Relaxed crystal structures

CoMn5N4 (P4/mmm), relaxed in r2SCAN:
{"group": "P4/mmm", "cell": {"a": 2.952, "c": 11.818}, "sites": [["Co", "1a", 0, 0, 0], ["Mn", "1d", 0.5, 0.5, 0.5], ["Mn", "2g", 0, 0, 0.3325], ["Mn", "2h", 0.5, 0.5, 0.158], ["N", "2g", 0, 0, 0.1538], ["N", "2h", 0.5, 0.5, 0.336]]}

CoMn5S4 (Pm), relaxed in r2SCAN:
{"group": "Pm", "cell": {"a": 3.448, "b": 3.481, "c": 14.06, "beta": 96.31}, "sites": [["Co", "1a", 0, 0, 0], ["Mn", "1a", 0.094, 0, 0.1822], ["Mn", "1a", 0.2911, 0, 0.6312], ["Mn", "1b", 0.5409, 0.5, 0.0627], ["Mn", "1b", 0.6835, 0.5, 0.4153], ["Mn", "1b", 0.9081, 0.5, 0.8475], ["S", "1a", 0.2124, 0, 0.4571], ["S", "1a", 0.4246, 0, 0.8857], ["S", "1b", 0.6201, 0.5, 0.2413], ["S", "1b", 0.8189, 0.5, 0.6742]]}

Co2Mn10S7 (P-4m2), relaxed in r2SCAN:
{"group": "P-4m2", "cell": {"a": 3.969, "c": 22.441}, "sites": [["Co", "1a", 0, 0, 0], ["Co", "1b", 0.5, 0.5, 0], ["Mn", "2g", 0, 0.5, 0.0677], ["Mn", "2g", 0, 0.5, 0.9356], ["S", "2f", 0.5, 0.5, 0.137], ["Mn", "2g", 0, 0.5, 0.8013], ["S", "2e", 0, 0, 0.2584], ["Mn", "2g", 0, 0.5, 0.3188], ["S", "2f", 0.5, 0.5, 0.3792], ["Mn", "2g", 0, 0.5, 0.5604], ["S", "1d", 0, 0, 0.5]]}

Co4Mn19S14 (P-4m2), relaxed in r2SCAN:
{"group": "P-4m2", "cell": {"a": 4.025, "c": 43.196}, "sites": [["Mn", "1a", 0, 0, 0], ["Mn", "1b", 0.5, 0.5, 0], ["Co", "2g", 0, 0.5, 0.0343], ["Co", "2g", 0, 0.5, 0.9666], ["Mn", "2e", 0, 0, 0.0659], ["Mn", "2f", 0.5, 0.5, 0.0677], ["S", "2g", 0, 0.5, 0.8994], ["Mn", "2e", 0, 0, 0.1319], ["S", "2g", 0, 0.5, 0.162], ["Mn", "2f", 0.5, 0.5, 0.1928], ["S", "2g", 0, 0.5, 0.7765], ["Mn", "2e", 0, 0, 0.2542], ["S", "2g", 0, 0.5, 0.285], ["Mn", "2f", 0.5, 0.5, 0.3157], ["S", "2g", 0, 0.5, 0.6536], ["Mn", "2e", 0, 0, 0.3771], ["S", "2g", 0, 0.5, 0.4078], ["Mn", "2f", 0.5, 0.5, 0.4386], ["S", "2g", 0, 0.5, 0.5307], ["Mn", "1d", 0, 0, 0.5]]}

CoMn5O4 (P4mm), relaxed in r2SCAN:
{"group": "P4mm", "cell": {"a": 3.017, "c": 12.346}, "sites": [["Co", "1a", 0, 0, 0], ["Mn", "1b", 0.5, 0.5, 0.1022], ["O", "1b", 0.5, 0.5, 0.2631], ["Mn", "1a", 0, 0, 0.2619], ["O", "1a", 0, 0, 0.4289], ["Mn", "1b", 0.5, 0.5, 0.4606], ["O", "1b", 0.5, 0.5, 0.6286], ["Mn", "1a", 0, 0, 0.6596], ["O", "1a", 0, 0, 0.8239], ["Mn", "1b", 0.5, 0.5, 0.8732]]}

Co4Mn19Se14 (P-4m2), relaxed in r2SCAN:
{"group": "P-4m2", "cell": {"a": 4.138, "c": 46.548}, "sites": [["Mn", "1a", 0, 0, 0], ["Mn", "1b", 0.5, 0.5, 0], ["Co", "2g", 0, 0.5, 0.0312], ["Co", "2g", 0, 0.5, 0.9696], ["Mn", "2e", 0, 0, 0.0597], ["Mn", "2f", 0.5, 0.5, 0.0608], ["Se", "2g", 0, 0.5, 0.9052], ["Mn", "2e", 0, 0, 0.126], ["Se", "2g", 0, 0.5, 0.1568], ["Mn", "2f", 0.5, 0.5, 0.188], ["Se", "2g", 0, 0.5, 0.7808], ["Mn", "2e", 0, 0, 0.2504], ["Se", "2g", 0, 0.5, 0.2816], ["Mn", "2f", 0.5, 0.5, 0.3128], ["Se", "2g", 0, 0.5, 0.656], ["Mn", "2e", 0, 0, 0.3752], ["Se", "2g", 0, 0.5, 0.4064], ["Mn", "2f", 0.5, 0.5, 0.4376], ["Se", "2g", 0, 0.5, 0.5312], ["Mn", "1d", 0, 0, 0.5]]}

CoMn5S4 (Pmm2), relaxed in r2SCAN:
{"group": "Pmm2", "cell": {"a": 4.058, "b": 4.018, "c": 35.096}, "sites": [["Co", "1a", 0, 0, 0.0023], ["Co", "1d", 0.5, 0.5, 0], ["Mn", "1b", 0, 0.5, 0.043], ["Mn", "1c", 0.5, 0, 0.0427], ["Co", "1a", 0, 0, 0.086], ["S", "1d", 0.5, 0.5, 0.0868], ["Mn", "1c", 0.5, 0, 0.1272], ["S", "1a", 0, 0, 0.1598], ["Mn", "1b", 0, 0.5, 0.1974], ["S", "1d", 0.5, 0.5, 0.2345], ["Mn", "1c", 0.5, 0, 0.2726], ["S", "1a", 0, 0, 0.3097], ["Mn", "1b", 0, 0.5, 0.3478], ["S", "1d", 0.5, 0.5, 0.385], ["Mn", "1c", 0.5, 0, 0.4231], ["S", "1a", 0, 0, 0.4602], ["Mn", "1b", 0, 0.5, 0.4983], ["S", "1d", 0.5, 0.5, 0.5355], ["Mn", "1c", 0.5, 0, 0.5735], ["S", "1a", 0, 0, 0.6107], ["Mn", "1b", 0, 0.5, 0.6488], ["S", "1d", 0.5, 0.5, 0.6859], ["Mn", "1c", 0.5, 0, 0.724], ["S", "1a", 0, 0, 0.7612], ["Mn", "1b", 0, 0.5, 0.7992], ["S", "1d", 0.5, 0.5, 0.8364], ["Mn", "1c", 0.5, 0, 0.8737], ["S", "1a", 0, 0, 0.9144], ["Mn", "1b", 0, 0.5, 0.9583], ["Mn", "1c", 0.5, 0, 0.9605]]}

Co4Mn19S14 (Amm2), relaxed in r2SCAN:
{"group": "Amm2", "cell": {"a": 4, "b": 3.999, "c": 176.743}, "sites": [["Mn", "2a", 0, 0, 0], ["Mn", "2b", 0.5, 0, 0.5004], ["Co", "2b", 0.5, 0, 0.0083], ["Co", "2a", 0, 0, 0.5085], ["Mn", "2a", 0, 0, 0.0166], ["Mn", "2b", 0.5, 0, 0.5167], ["Co", "2b", 0.5, 0, 0.0248], ["Co", "2a", 0, 0, 0.5248], ["Mn", "2a", 0, 0, 0.0328], ["Mn", "2b", 0.5, 0, 0.5328], ["Co", "2b", 0.5, 0, 0.0409], ["Co", "2a", 0, 0, 0.5409], ["Mn", "2a", 0, 0, 0.049], ["Mn", "2b", 0.5, 0, 0.549], ["Co", "2b", 0.5, 0, 0.0572], ["Co", "2a", 0, 0, 0.5573], ["Mn", "2a", 0, 0, 0.0652], ["Mn", "2b", 0.5, 0, 0.5652], ["Mn", "2a", 0, 0, 0.5745], ["Mn", "2a", 0, 0, 0.6044], ["Mn", "2a", 0, 0, 0.6348], ["Mn", "2a", 0, 0, 0.6657], ["Mn", "2a", 0, 0, 0.6961], ["Mn", "2a", 0, 0, 0.7264], ["Mn", "2a", 0, 0, 0.7568], ["Mn", "2a", 0, 0, 0.7871], ["Mn", "2a", 0, 0, 0.8174], ["Mn", "2a", 0, 0, 0.8478], ["Mn", "2a", 0, 0, 0.8781], ["Mn", "2a", 0, 0, 0.9084], ["Mn", "2a", 0, 0, 0.9388], ["Mn", "2a", 0, 0, 0.9691], ["Mn", "2b", 0.5, 0, 0.0893], ["Mn", "2b", 0.5, 0, 0.1196], ["Mn", "2b", 0.5, 0, 0.15], ["Mn", "2b", 0.5, 0, 0.1809], ["Mn", "2b", 0.5, 0, 0.2113], ["Mn", "2b", 0.5, 0, 0.2416], ["Mn", "2b", 0.5, 0, 0.2719], ["Mn", "2b", 0.5, 0, 0.3023], ["Mn", "2b", 0.5, 0, 0.3326], ["Mn", "2b", 0.5, 0, 0.3629], ["Mn", "2b", 0.5, 0, 0.3933], ["Mn", "2b", 0.5, 0, 0.4236], ["Mn", "2b", 0.5, 0, 0.4539], ["Mn", "2b", 0.5, 0, 0.4841], ["S", "2b", 0.5, 0, 0.5817], ["S", "2b", 0.5, 0, 0.612], ["S", "2b", 0.5, 0, 0.6423], ["S", "2b", 0.5, 0, 0.6734], ["S", "2b", 0.5, 0, 0.7037], ["S", "2b", 0.5, 0, 0.734], ["S", "2b", 0.5, 0, 0.7644], ["S", "2b", 0.5, 0, 0.7947], ["S", "2b", 0.5, 0, 0.825], ["S", "2b", 0.5, 0, 0.8554], ["S", "2b", 0.5, 0, 0.8857], ["S", "2b", 0.5, 0, 0.916], ["S", "2b", 0.5, 0, 0.9463], ["S", "2b", 0.5, 0, 0.9767], ["S", "2a", 0, 0, 0.0969], ["S", "2a", 0, 0, 0.1272], ["S", "2a", 0, 0, 0.1578], ["S", "2a", 0, 0, 0.1885], ["S", "2a", 0, 0, 0.2189], ["S", "2a", 0, 0, 0.2492], ["S", "2a", 0, 0, 0.2795], ["S", "2a", 0, 0, 0.3099], ["S", "2a", 0, 0, 0.3402], ["S", "2a", 0, 0, 0.3705], ["S", "2a", 0, 0, 0.4009], ["S", "2a", 0, 0, 0.4312], ["S", "2a", 0, 0, 0.4615], ["S", "2a", 0, 0, 0.4918]]}
